Relaxed structures: amorphous SiO2/HfO2 with an oxide layer of 50% La and 50% V

Each slab has the added oxide between SiO2 below and HfO2 above. Learned potentials melted, quenched and relaxed it. DFT then relaxed only its middle, for up to 12 steps.

A slab (Hf24La4O112Si24V4), relaxed in r2SCAN:
168
Lattice="10.5 0 0 0 10.5 0 0 0 30" pbc="T T F"
O 7.008 1.477 5.397
O 7.602 4.289 5.43
O 7.91 9.407 5.482
O 3.692 1.853 5.597
O 3.615 4.779 5.698
O 8.846 6.849 5.655
O 2.352 7.379 5.773
O 5.194 10.15 5.801
O 0.074 8.82 6.005
Si 6.789 10.482 6.041
O 2.514 9.981 6.099
Si 7.038 2.917 6.167
Si 9.007 8.393 6.208
Si 7.943 5.652 6.302
Si 3.836 0.393 6.351
Si 3.943 3.288 6.352
Si 2.973 6.073 6.52
Si 1.629 8.667 6.493
O 6.534 6.389 6.614
O 5.534 3.272 6.707
O 8.116 2.613 7.333
O 1.665 5.462 7.271
O 4.109 6.675 7.526
O 2.869 3.189 7.581
O 8.678 5.124 7.666
O 6.96 10.434 7.662
O 8.649 8.45 7.806
O 0.127 3.354 7.885
Si 5.672 6.67 7.946
O 3.984 0.674 7.957
Si 1.584 4.051 8.049
O 1.655 8.47 8.12
Si 9.042 3.619 8.181
O 6.181 8.06 8.642
Si 7.398 9.168 8.582
O 5.913 5.393 8.914
Si 3.62 0.686 9.491
O 2.138 0.079 9.65
O 1.686 4.513 9.596
O 8.911 3.042 9.691
Si 1.775 9 9.677
O 7.601 9.752 10.038
O 3.644 2.106 10.216
O 4.718 10.223 10.196
Si 5.912 5.099 10.532
O 3.049 8.272 10.501
O 0.393 8.98 10.535
O 5.725 3.507 10.778
Si 0.883 4.6 10.991
Si 9.536 2.451 11.093
O 9.923 5.317 11.061
Si 4.411 8.938 11.144
O 9.585 0.826 11.217
O 4.578 5.813 11.197
O 7.305 5.494 11.256
O 5.897 8.225 11.337
Si 4.484 2.722 11.442
O 0.557 3.028 11.358
Si 7.219 9.207 11.519
Si 10.018 9.786 11.674
O 1.872 5.506 11.917
Si 8.635 4.933 12.045
O 8.714 8.828 12.013
O 8.612 3.264 12.169
O 3.563 3.697 12.317
Si 3.446 5.301 12.259
O 4.916 1.639 12.525
O 4.14 9.586 12.632
O 6.709 10.319 12.575
Si 5.234 0.205 13.113
O 0.308 9.932 13.068
O 8.842 5.506 13.512
O 3.736 5.952 13.714
O 5.216 0.346 14.736
O 1.327 6.559 14.733
Hf 1.146 10.118 14.827
O 1.957 1.319 14.901
O 5.049 3.704 15.031
V 2.725 5.869 15.182
O 2.625 8.967 15.179
O 7.641 9.811 15.236
O 7.814 3.182 15.41
La 9.96 5.054 15.42
O 2.219 4.314 15.58
V 6.389 3.913 16
V 6.188 9.911 15.97
La 3.481 2.261 16.164
La 8.803 1.307 16.384
O 5.59 8.358 16.404
O 6.739 5.497 16.468
O 3.5 6.623 16.637
O 0.153 10.288 16.604
O 10.362 6.678 16.886
Hf 3.445 8.668 16.883
O 10.204 3.096 16.953
O 4.241 0.009 17.116
O 6.756 0.321 17.374
O 5.778 3.081 17.453
La 5.518 6.432 18.241
O 1.949 8.759 18.278
O 9.306 1.232 18.715
O 1.383 1.53 18.66
O 4.004 4.564 18.721
O 1.332 4.85 18.708
Hf 0.125 6.564 18.735
Hf 0.443 10.158 18.675
O 3.998 1.773 18.838
O 9.286 4.975 18.786
Hf 5.294 0.091 18.939
Hf 0.118 3.203 18.876
O 9.709 8.51 18.899
O 4.508 8.57 18.87
V 5.161 3.266 19.259
O 6.318 1.836 19.747
O 6.414 4.398 19.677
O 7.201 6.899 19.782
O 7.035 9.927 19.927
O 1.696 6.866 20.157
Hf 8.152 1.244 20.34
Hf 2.628 1.482 20.346
Hf 2.697 5.025 20.278
Hf 2.981 8.449 20.258
Hf 8.338 8.467 20.344
Hf 8.159 5.137 20.361
O 1.669 10.143 20.388
O 9.143 3.148 20.646
O 1.599 3.226 20.59
O 4.199 10.344 20.742
O 4.218 3.25 20.827
O 4.116 6.641 20.761
O 9.497 6.673 20.83
O 9.448 10.228 20.861
O 8.253 1.45 22.449
O 3.003 1.467 22.45
O 3.004 4.961 22.443
O 8.253 4.95 22.444
O 3.003 8.469 22.447
O 8.253 8.453 22.448
O 0.283 1.46 22.645
O 5.533 1.458 22.643
O 0.282 4.957 22.645
O 5.532 4.958 22.639
O 0.281 8.463 22.647
O 5.532 8.461 22.641
Hf 4.417 3.208 22.928
Hf 9.668 3.207 22.931
Hf 4.421 6.71 22.925
Hf 9.67 6.707 22.93
Hf 4.416 10.21 22.932
Hf 9.666 10.21 22.934
Hf 1.753 1.463 24.037
Hf 7.002 1.453 24.034
Hf 1.758 4.96 24.032
Hf 7.005 4.953 24.029
Hf 1.755 8.463 24.034
Hf 7.004 8.453 24.032
O 3.051 3.216 24.405
O 8.297 3.201 24.402
O 3.054 6.713 24.398
O 8.302 6.697 24.402
O 3.049 10.214 24.407
O 8.297 10.198 24.408
O 0.608 3.212 24.461
O 5.856 3.206 24.456
O 0.613 6.712 24.456
O 5.86 6.706 24.453
O 0.606 10.215 24.463
O 5.855 10.206 24.46

A slab (Hf24La4O112Si24V4), relaxed in r2SCAN:
168
Lattice="10.5 0 0 0 10.5 0 0 0 30" pbc="T T F"
O 9.705 2.914 5.434
O 0.666 5.363 5.352
O 2.442 7.147 5.721
O 4.953 0.424 5.792
O 10.183 0.298 5.861
O 7.594 1.298 5.872
O 0.193 8.203 5.958
O 2.316 9.972 5.958
Si 9.18 1.547 6.21
Si 10.303 4.247 6.167
O 4.221 5.457 6.2
Si 0.956 6.766 6.175
O 5.508 2.968 6.327
O 4.506 8.368 6.42
Si 0.749 9.684 6.424
Si 6.073 1.426 6.474
O 6.653 5.391 6.465
Si 3.874 9.891 6.495
O 9.153 5.271 6.626
Si 3.725 6.947 6.657
Si 5.353 4.503 6.844
O 0.578 3.699 7.488
Si 7.882 5.614 7.471
O 9.308 1.839 7.809
O 0.909 6.389 7.774
O 6.154 0.969 8.04
O 7.91 7.113 8.121
O 0.769 9.697 8.057
O 3.804 10.355 8.059
O 3.369 6.848 8.254
O 5.13 4.514 8.466
Si 10.492 2.656 8.584
O 7.689 4.542 8.692
Si 1.696 0.134 8.993
Si 4.909 0.551 9.009
O 1.204 1.643 8.962
Si 2.011 6.292 8.96
Si 6.341 4.517 9.611
O 2.272 4.918 9.733
O 4.272 1.805 9.771
Si 7.712 7.104 9.826
O 5.271 9.829 9.928
O 10.103 3.254 10.002
O 1.358 7.255 10.107
O 6.571 5.997 10.277
O 9.231 6.829 10.363
O 2.139 10.084 10.39
O 6.311 3.207 10.557
O 7.247 8.438 10.563
Si 0.058 7.426 11.062
Si 4.87 2.584 11.151
Si 6.135 9.436 11.247
O 0.305 1.102 11.347
O 4.173 4.054 11.293
Si 2.667 4.559 11.292
Si 0.278 2.701 11.391
O 10.453 9.028 11.373
O 6.985 0.269 11.648
O 1.754 3.268 11.62
Si 1.051 10.214 11.684
O 2.519 5.798 12.318
O 4.645 1.637 12.391
O 5.185 8.977 12.427
O 9.87 3.262 12.551
O 0.174 6.768 12.552
Si 7.536 0.745 13.092
O 1.724 10.054 13.098
O 9.029 0.252 13.262
O 7.404 2.383 13.267
Si 1.412 6.124 13.504
V 8.736 3.328 13.851
O 8.377 4.983 14.011
La 4.085 10.346 13.951
O 1.087 4.756 14.224
La 9.897 8.917 14.243
O 6.546 0.194 14.289
O 1.657 7.319 14.585
O 9.422 2.805 15.239
O 5.384 3.624 15.311
O 8.505 7.293 15.306
V 8.684 5.689 15.672
O 8.644 0.106 15.823
V 7 0.011 16.101
La 1.249 3.462 16.078
O 5.535 9.28 16.058
O 2.862 9.727 16.075
O 3.627 1.796 16.2
O 0.078 8.847 16.338
O 7.404 5.096 16.498
Hf 1.886 8.06 16.537
V 4.727 3.112 16.648
O 10.117 5.327 16.656
O 6.388 1.389 16.797
O 3.748 7.214 16.815
O 3.379 4.292 17.01
Si 5.091 8.074 17.07
O 1.106 1.388 17.169
O 6.319 7.134 17.315
Hf 2.797 0.521 17.759
O 7.556 9.798 17.945
La 9.961 10.438 17.944
O 5.628 3.673 18.186
O 1.397 6.708 18.252
O 1.698 9.296 18.351
O 1.202 4.061 18.549
Hf 6.761 5.606 18.494
O 8.615 6.821 18.462
O 4.796 8.902 18.529
O 8.431 4.253 18.682
Hf 2.937 5.37 18.728
O 4.522 1.29 18.795
Hf 10.101 5.466 18.837
Hf 6.116 0.014 19.041
O 4.809 5.932 19.074
O 2.175 1.16 19.628
O 9.881 1.773 19.593
O 6.794 1.638 20.013
Hf 5.063 2.911 19.991
Hf 1.165 2.686 20.071
Hf 8.376 2.954 20.149
Hf 8.479 7.94 20.137
Hf 1.447 8.167 20.064
O 6.734 6.879 20.238
Hf 4.742 7.668 20.24
O 3.188 3.878 20.287
O 2.887 6.709 20.334
O 10.051 9.358 20.343
O 10.237 6.833 20.372
O 6.584 4.141 20.585
O 10.082 4.167 20.629
O 6.601 9.38 20.579
O 3.188 9.171 20.653
O 1.365 2.929 22.228
O 4.868 2.927 22.224
O 8.367 2.931 22.223
O 1.374 8.18 22.21
O 4.868 8.178 22.221
O 8.367 8.181 22.214
O 1.372 0.21 22.407
O 4.873 0.206 22.42
O 8.37 0.208 22.414
O 1.373 5.455 22.413
O 4.871 5.454 22.413
O 8.371 5.458 22.411
Hf 3.122 4.339 22.707
Hf 6.621 4.341 22.702
Hf 10.12 4.343 22.708
Hf 3.12 9.592 22.699
Hf 6.621 9.592 22.704
Hf 10.121 9.595 22.693
Hf 1.37 1.674 23.808
Hf 4.872 1.678 23.809
Hf 8.371 1.679 23.807
Hf 1.374 6.932 23.796
Hf 4.872 6.925 23.804
Hf 8.372 6.93 23.799
O 3.117 0.529 24.227
O 6.624 0.529 24.235
O 10.123 0.531 24.224
O 3.12 2.971 24.183
O 6.619 2.972 24.178
O 10.114 2.975 24.185
O 3.123 5.781 24.229
O 6.622 5.779 24.227
O 10.123 5.786 24.227
O 3.115 8.223 24.174
O 6.624 8.221 24.176
O 10.122 8.226 24.164

A slab (Hf24La4O112Si24V4), relaxed in r2SCAN:
168
Lattice="10.5 0 0 0 10.5 0 0 0 30" pbc="T T F"
O 9.567 7.525 5.221
O 6.724 8.22 5.199
O 1.742 6.793 5.676
O 4.538 7.1 5.72
Si 8.147 7.855 5.989
Si 5.357 8.448 6.138
Si 0.199 6.823 6.199
O 7.968 3.675 6.369
O 10.166 5.298 6.449
Si 3.17 6.574 6.449
O 4.016 9.436 6.48
O 5.403 3.307 6.649
O 6.979 1.038 6.661
O 3.407 5.007 6.7
O 7.877 6.436 6.833
O 8.493 9.266 6.771
Si 6.842 2.643 6.997
Si 8.683 5.002 7.055
O 6.141 8.973 7.495
Si 7.304 10.127 7.482
Si 4.506 4.257 7.616
O 0.11 7.643 7.601
O 3.148 7.397 7.853
Si 3.329 9.028 7.928
O 1.824 9.548 8.178
O 5.345 5.358 8.529
O 6.963 2.756 8.607
O 3.683 3.305 8.627
O 8.854 4.557 8.628
Si 0.592 8.653 8.765
O 7.638 0.006 9.009
O 4.172 9.455 9.244
O 10.077 9.801 9.248
O 9.391 1.949 9.254
Si 8.327 3.192 9.368
Si 9.059 0.426 9.672
O 0.893 7.753 10.039
Si 5.064 5.789 10.144
Si 3.922 2.996 10.245
O 4.217 7.171 10.358
O 5.333 2.341 10.717
Si 4.167 8.798 10.711
O 4.067 4.591 10.795
O 2.805 1.966 10.914
O 7.83 3.289 10.902
O 6.531 5.88 10.893
O 9.011 6.885 11.04
O 9.104 0.47 11.258
Si 0.113 7.179 11.337
O 2.947 9.674 11.39
Si 6.53 2.715 11.758
O 0.933 5.912 11.796
O 5.358 9.029 11.765
Si 7.731 6.391 11.909
Si 2.656 0.672 11.995
O 0.098 8.398 12.448
O 7.047 1.318 12.533
O 1.122 0.446 12.565
Si 8.681 1.13 12.652
O 7.096 7.567 12.832
O 6.171 3.739 12.91
O 4.462 6.847 13.046
La 2.689 5.475 13.127
O 8.439 5.479 13.143
Si 5.532 8.017 13.053
O 3.673 0.997 13.218
Si 0.217 9.773 13.271
O 9.196 2.432 13.379
O 9.168 10.337 13.604
O 3.16 3.448 14.026
Si 3.869 2.075 14.445
O 0.568 6.099 14.443
V 9.434 6.169 14.515
O 5.504 8.767 14.494
La 7.539 3.34 14.705
O 0.783 9.466 14.734
O 5.401 2.062 15.091
O 8.88 7.673 15.182
O 2.725 7.987 15.319
La 7.476 9.586 15.403
O 3.193 1.529 15.836
O 9.035 5.284 15.908
O 5.203 6.572 16.003
Si 1.394 8.726 16.012
O 9.691 2.402 16.244
V 4.262 8.112 16.177
O 7.301 1.235 16.634
O 4.709 9.764 16.675
O 3.979 4.09 16.8
O 6.664 4.29 16.822
O 9.541 10.312 16.787
O 0.363 7.821 16.906
La 1.562 2.715 17.044
Hf 4.911 1.496 17.129
V 5.215 5.139 17.063
O 1.857 9.748 17.167
V 8.917 1.375 17.31
Hf 9.001 7.047 17.31
O 7.487 8.353 17.473
O 3.618 7.729 17.66
O 3.287 1.187 18.377
O 1.655 4.387 18.479
O 0.486 1.231 18.593
O 8.682 2.695 18.629
O 8.495 5.603 18.648
Hf 0.178 9.691 18.597
O 5.563 2.742 18.667
O 5.516 5.527 18.746
Hf 3.626 9.629 18.736
O 5.585 0.224 18.766
O 8.681 0.131 19.059
Hf 7.145 3.974 19.122
O 9.611 7.935 19.158
Hf 7.025 9.345 19.392
O 5.007 8.385 19.668
O 1.869 9.57 19.66
Hf 1.883 1.194 20.387
Hf 5.352 1.553 20.433
Hf 1.885 4.391 20.363
Hf 9.195 1.693 20.459
O 3.168 2.779 20.523
Hf 8.922 6.508 20.456
Hf 5.357 6.613 20.495
O 7.258 7.761 20.544
O 7.2 2.654 20.655
O 0.435 2.768 20.663
O 3.772 0.208 20.84
O 7.105 5.296 20.834
O 0.014 0.165 20.927
O 0.094 5.452 20.905
O 3.64 5.529 20.871
O 6.88 0.109 20.952
O 1.859 1.367 22.573
O 5.371 1.368 22.57
O 8.864 1.374 22.57
O 1.867 6.616 22.565
O 5.362 6.619 22.567
O 8.863 6.622 22.564
O 1.865 4.087 22.761
O 5.364 4.089 22.757
O 8.864 4.094 22.765
O 1.862 9.339 22.762
O 5.363 9.341 22.766
O 8.863 9.344 22.761
Hf 0.115 5.206 23.047
Hf 3.614 5.205 23.048
Hf 7.113 5.208 23.047
Hf 0.113 10.459 23.054
Hf 3.613 10.453 23.053
Hf 7.113 10.459 23.055
Hf 8.862 7.871 24.149
Hf 1.863 2.62 24.155
Hf 5.365 2.622 24.152
Hf 8.864 2.621 24.156
Hf 1.862 7.867 24.151
Hf 5.362 7.868 24.154
O 0.111 1.326 24.53
O 3.616 1.325 24.522
O 7.117 1.327 24.53
O 0.116 6.575 24.519
O 3.614 6.572 24.523
O 7.112 6.576 24.522
O 0.115 3.769 24.579
O 3.614 3.767 24.578
O 7.111 3.77 24.576
O 0.111 9.016 24.578
O 3.61 9.015 24.581
O 7.113 9.017 24.579

A slab (Hf24La4O112Si24V4), relaxed in r2SCAN:
168
Lattice="10.5 0 0 0 10.5 0 0 0 30" pbc="T T F"
O 8.241 4.316 5.319
O 0.232 5.026 5.438
O 5.349 4.508 5.451
O 10.277 2.437 5.84
O 2.716 5.594 5.852
O 0.695 7.567 5.909
Si 9.689 3.949 6.024
Si 6.854 4.629 6.133
O 0.072 10.287 6.087
O 8.18 1.117 6.281
Si 1.188 6.043 6.256
O 2.595 9.152 6.267
Si 3.985 4.705 6.377
O 5.634 1.477 6.5
Si 9.772 1.103 6.639
O 3.477 3.138 6.615
O 6.851 6.189 6.643
Si 0.996 9.025 6.575
O 5.046 8.304 7.08
Si 7.044 1.832 7.195
Si 4.295 1.884 7.313
O 6.988 3.467 7.285
Si 3.743 9.258 7.417
O 3.729 0.395 7.63
O 4.532 5.652 7.627
Si 5.669 6.847 7.583
O 9.613 4.097 7.652
O 0.929 5.877 7.867
O 0.747 9.041 8.186
O 9.845 1.242 8.29
O 7.288 1.22 8.691
O 4.702 2.615 8.697
Si 10.188 5.199 8.69
O 3.22 8.6 8.81
O 8.946 6.193 8.974
O 6.398 7.083 9.008
Si 1.749 8.494 9.429
Si 8.703 1.272 9.453
Si 7.63 6.514 9.916
O 0.275 4.535 10.002
O 1.876 6.965 10.08
Si 4.052 2.58 10.181
O 2.474 3.014 10.201
O 8.801 2.602 10.393
O 8.639 0.016 10.474
O 6.848 5.288 10.664
O 1.629 9.438 10.72
O 4.231 1.116 10.785
Si 1.32 3.827 10.995
O 4.888 3.61 11.073
O 8.205 7.459 11.097
O 4.295 6.144 11.373
Si 2.661 6.434 11.42
Si 5.487 5.023 11.494
O 0.382 2.898 11.934
O 2.002 5.014 11.876
O 6.367 0.132 11.959
Si 7.979 0.126 11.961
Si 9.262 2.738 11.958
Si 4.761 0.448 12.17
Si 2.259 9.199 12.229
O 3.837 9.613 12.302
O 2.374 7.567 12.536
O 8.723 1.389 12.684
O 8.547 3.99 12.729
Si 8.203 7.774 12.706
O 8.524 9.389 12.836
O 5.948 4.793 13.071
O 1.216 9.886 13.197
O 6.739 7.5 13.291
O 4.536 1.362 13.447
O 9.466 7.22 13.569
Si 7.318 4.117 13.822
O 6.889 2.786 14.535
O 0.06 2.863 14.557
La 10.283 9.475 14.798
O 7.697 5.269 14.913
La 5.605 6.584 14.916
La 10.018 5.692 15.221
La 4.887 2.25 15.411
O 7.947 9.018 15.583
O 2.184 9.619 15.589
O 2.399 1.956 15.688
O 3.198 6.712 15.81
O 1.936 4.44 15.857
V 0.753 2.7 15.984
O 0.025 7.636 16.448
V 2.332 0.347 16.618
O 0.333 0.989 16.627
O 4.595 4.586 16.563
O 5.499 8.173 16.651
V 6.805 9.339 16.714
O 6.424 0.49 16.846
O 10.254 3.906 16.834
V 2.995 5.424 16.775
O 3.993 0.546 16.973
O 1.583 5.749 18.163
O 1.852 10.094 18.229
O 7.278 8.845 18.302
O 6.54 2.665 18.447
Hf 0.087 7.655 18.449
O 1.388 2.557 18.51
O 6.616 5.995 18.494
O 4.046 6.088 18.501
O 4.064 2.671 18.583
O 9.445 5.984 18.556
O 9.735 9.519 18.621
Hf 5.268 0.987 18.677
O 9.366 2.461 18.739
Hf 5.411 4.322 18.846
Hf 0.183 0.847 18.897
Hf 0.092 4.2 18.871
Hf 5.462 7.69 18.912
O 4.546 9.511 18.88
O 1.653 7.862 19.765
O 6.885 0.605 19.918
Hf 2.704 6.052 20.049
Hf 2.866 9.588 20.031
Hf 7.893 2.473 20.051
Hf 2.704 2.575 20.092
Hf 7.996 6.013 20.073
Hf 8.19 9.447 20.082
O 1.556 4.345 20.334
O 6.823 4.274 20.337
O 1.579 0.778 20.39
O 6.818 7.762 20.416
O 4.111 0.895 20.475
O 9.328 4.296 20.521
O 4.114 4.366 20.49
O 4.073 7.686 20.535
O 9.393 7.719 20.457
O 9.342 0.713 20.552
O 2.955 2.53 22.183
O 8.205 2.524 22.184
O 2.954 6.025 22.183
O 8.204 6.028 22.183
O 2.953 9.524 22.182
O 8.203 9.526 22.184
O 0.235 2.525 22.38
O 5.483 2.525 22.381
O 0.232 6.021 22.38
O 5.483 6.027 22.379
O 0.231 9.524 22.38
O 5.484 9.526 22.38
Hf 4.371 0.775 22.664
Hf 9.62 0.775 22.666
Hf 4.369 4.276 22.666
Hf 9.619 4.273 22.667
Hf 4.369 7.777 22.665
Hf 9.618 7.772 22.666
Hf 1.707 2.525 23.77
Hf 6.957 2.525 23.77
Hf 1.706 6.022 23.77
Hf 6.955 6.026 23.769
Hf 1.706 9.523 23.767
Hf 6.957 9.525 23.771
O 3.003 0.777 24.135
O 8.254 0.778 24.141
O 3.003 4.278 24.142
O 8.251 4.276 24.138
O 3.004 7.775 24.14
O 8.254 7.775 24.142
O 0.562 0.775 24.193
O 5.811 0.775 24.195
O 0.56 4.273 24.196
O 5.81 4.277 24.194
O 0.562 7.773 24.19
O 5.812 7.778 24.193

A slab (Hf24La4O112Si24V4), relaxed in r2SCAN:
168
Lattice="10.5 0 0 0 10.5 0 0 0 30" pbc="T T F"
O 6.974 1.133 5.308
O 1.548 0.157 5.532
O 4.211 0.313 5.488
O 9.504 0.503 5.498
O 8.792 3.213 5.497
Si 8.408 1.641 5.896
O 10.424 8.464 6.025
O 9.564 5.928 6.146
Si 5.689 0.572 6.158
Si 2.854 0.858 6.204
Si 0.152 10.073 6.191
O 3.076 2.492 6.279
Si 8.686 4.574 6.443
O 7.142 5.053 6.424
O 6.045 9.573 6.652
Si 9.586 7.378 6.923
O 4.683 4.481 7.041
O 8.088 7.968 7.022
O 5.433 1.809 7.195
Si 4.251 2.934 7.34
O 8.391 1.663 7.531
Si 5.97 5.375 7.488
O 5.741 6.997 7.567
Si 6.633 8.383 7.565
O 2.651 0.529 7.814
O 0.215 10.229 7.827
O 0.504 2.255 7.869
O 9.149 4.119 7.937
Si 9.465 2.589 8.333
Si 1.196 0.878 8.448
O 10.138 7.206 8.456
O 3.826 2.789 8.88
O 6.43 4.784 8.924
O 2.295 7.393 9.025
O 6.766 9.087 9.007
Si 0.759 7.198 9.578
O 3.653 5.291 9.693
O 9.212 2.012 9.807
Si 3.16 3.781 10.029
O 1.079 0.895 10.073
Si 3.442 6.838 10.05
O 4.792 7.704 10.065
O 1.554 3.643 10.261
O 0.57 5.787 10.252
Si 6.326 8.167 10.297
Si 7.313 5.158 10.353
O 7.25 6.827 10.447
O 8.91 4.608 10.675
O 0.652 8.323 10.773
Si 10.284 1.459 10.9
Si 0.16 4.388 10.99
O 3.884 3.471 11.448
O 6.389 9.21 11.548
O 6.609 4.462 11.62
O 2.825 7.021 11.556
O 9.637 0.261 11.761
O 5.509 1.379 11.768
O 10.346 2.822 11.807
Si 1.754 8.175 11.951
O 2.527 9.554 12.212
Si 4.381 2.367 12.458
O 0.402 5.016 12.549
Si 6.054 10.491 12.455
O 3.093 1.469 12.86
La 7.908 3.224 12.957
O 7.428 0.531 13.16
Si 9.004 10.447 13.238
O 1.08 7.672 13.347
Si 3.236 10.435 13.35
O 4.854 10.093 13.506
O 8.868 8.879 13.55
V 0.802 6.022 13.848
O 5.059 2.9 13.86
O 9.757 0.913 14.268
O 2.075 5.453 14.646
O 6.844 6.586 14.641
O 4.29 7.442 14.72
O 2.575 10.29 14.791
O 9.845 6.08 14.863
O 8.066 3.828 15.078
Hf 8.498 7.725 15.134
Si 4.562 3.14 15.438
V 5.341 6.413 15.441
O 4.621 4.806 15.615
La 0.924 1.439 15.71
O 3.013 2.762 15.722
O 7.278 9.156 15.923
O 10.146 8.698 15.964
O 0.357 3.684 16.052
Hf 9.217 4.736 16.339
La 3.93 9.173 16.412
O 5.547 2.484 16.501
O 2.02 7.404 16.756
O 8.442 6.639 16.938
O 5.351 7.088 17.044
La 2.232 4.749 17.087
V 0.848 8.553 17.127
O 1.662 10.022 17.212
O 5.726 0.16 17.34
O 8.635 0.64 17.334
V 7.295 10.051 17.353
O 10.153 5.275 18.196
Hf 5.515 2.151 18.538
O 4.009 3.538 18.471
O 7.416 8.713 18.598
O 0.098 2.683 18.716
O 7.452 3.262 18.654
O 0.03 8.237 18.677
O 3.952 8.717 18.715
Hf 8.978 6.784 18.967
Hf 8.898 1.783 19.117
Hf 5.406 7.323 19.155
O 1.967 5.12 19.404
O 7.07 6.104 19.37
O 7.009 0.801 19.453
O 4.373 0.935 19.603
O 1.753 0.172 19.985
Hf 0.351 4.147 20.096
O 4.444 6.005 20.077
O 9.327 0.194 20.277
Hf 3.599 4.212 20.303
Hf 3.511 9.85 20.321
Hf 7.398 4.365 20.388
Hf 0.425 9.357 20.419
O 9.226 5.446 20.484
Hf 7.506 9.666 20.458
O 5.597 3.31 20.685
O 8.932 2.962 20.828
O 8.969 8.19 20.774
O 5.674 8.588 20.765
O 1.977 3.116 20.925
O 2.05 8.285 20.913
O 0.289 4.26 22.496
O 3.781 4.26 22.493
O 7.292 4.258 22.495
O 0.287 9.508 22.488
O 3.784 9.507 22.488
O 7.293 9.508 22.489
O 0.285 1.731 22.69
O 3.783 1.731 22.687
O 7.289 1.73 22.685
O 0.284 6.979 22.688
O 3.787 6.98 22.688
O 7.285 6.978 22.684
Hf 2.034 2.847 22.979
Hf 5.536 2.844 22.972
Hf 9.037 2.848 22.977
Hf 2.035 8.094 22.97
Hf 5.537 8.095 22.973
Hf 9.036 8.096 22.97
Hf 0.285 0.256 24.076
Hf 3.784 0.255 24.074
Hf 7.288 0.259 24.074
Hf 0.285 5.509 24.081
Hf 3.784 5.508 24.079
Hf 7.285 5.511 24.078
O 5.532 4.213 24.443
O 2.038 9.459 24.444
O 5.537 9.463 24.443
O 9.039 9.462 24.446
O 2.034 1.402 24.505
O 5.536 1.403 24.497
O 9.035 1.405 24.504
O 2.037 4.212 24.455
O 9.04 4.214 24.454
O 2.034 6.656 24.502
O 5.537 6.656 24.505
O 9.032 6.657 24.502
